Relaxed structures from a DFT study of the reaction CH* → C* + H* on Mo(110) precovered with 10.7 O per nm²

They can include metastable forms and reference structures, such as a clean host or a free molecule. Learned potentials proposed many of the starting structures, and made any amorphous part.

A slab (Mo64O12), relaxed in rev-vdW-DF2 with the first 32 atoms held:
76
Lattice="10.9074 0 0 -3.6358 10.2836 0 0 0 22.5" pbc="T T F"
Mo 0 0 6
Mo 2.727 0 6
Mo 5.454 0 6
Mo 8.181 0 6
Mo -0.909 2.571 6
Mo 1.818 2.571 6
Mo 4.545 2.571 6
Mo 7.272 2.571 6
Mo -1.818 5.142 6
Mo 0.909 5.142 6
Mo 3.636 5.142 6
Mo 6.363 5.142 6
Mo -2.727 7.713 6
Mo 0 7.713 6
Mo 2.727 7.713 6
Mo 5.454 7.713 6
Mo 0.909 1.285 8.226
Mo 3.636 1.285 8.226
Mo 6.363 1.285 8.226
Mo 9.089 1.285 8.226
Mo 0 3.856 8.226
Mo 2.727 3.856 8.226
Mo 5.454 3.856 8.226
Mo 8.181 3.856 8.226
Mo -0.909 6.427 8.226
Mo 1.818 6.427 8.226
Mo 4.545 6.427 8.226
Mo 7.272 6.427 8.226
Mo -1.818 8.998 8.226
Mo 0.909 8.998 8.226
Mo 3.636 8.998 8.226
Mo 6.363 8.998 8.226
Mo 0.012 7.7 10.45
Mo 2.737 7.686 10.439
Mo 8.177 7.717 10.448
Mo -0.892 10.268 10.425
Mo 4.594 2.535 10.478
Mo 7.301 2.541 10.487
Mo -0.87 2.586 10.454
Mo 1.869 2.554 10.474
Mo -1.815 5.144 10.478
Mo 0.926 5.133 10.466
Mo 3.652 5.127 10.478
Mo 6.366 5.135 10.474
Mo 5.457 7.723 10.499
Mo 1.859 10.235 10.476
Mo 4.609 10.247 10.456
Mo -3.605 10.273 10.503
Mo 3.83 1.227 12.648
Mo 6.657 1.182 12.635
Mo -1.787 8.91 12.605
Mo 0.821 8.967 12.6
Mo 1.196 1.247 12.743
Mo 9.41 1.423 12.65
Mo 0.122 3.813 12.728
Mo 2.835 3.779 12.728
Mo 5.559 3.769 12.735
Mo 8.257 3.836 12.744
Mo -0.946 6.328 12.657
Mo 1.747 6.334 12.718
Mo 4.508 6.301 12.671
Mo 7.198 6.41 12.705
Mo 3.481 8.775 12.717
Mo 6.129 9.112 12.932
O 4.524 10.23 13.658
O 7.633 8.132 13.752
O 10.684 0.419 13.884
O 4.175 2.749 13.887
O 6.88 2.777 13.871
O 1.446 2.859 13.924
O 9.604 2.972 13.944
O 3.118 5.445 13.897
O 0.34 5.472 13.926
O 5.821 5.458 13.904
O 8.565 5.522 13.881
O 2.064 8.03 13.894
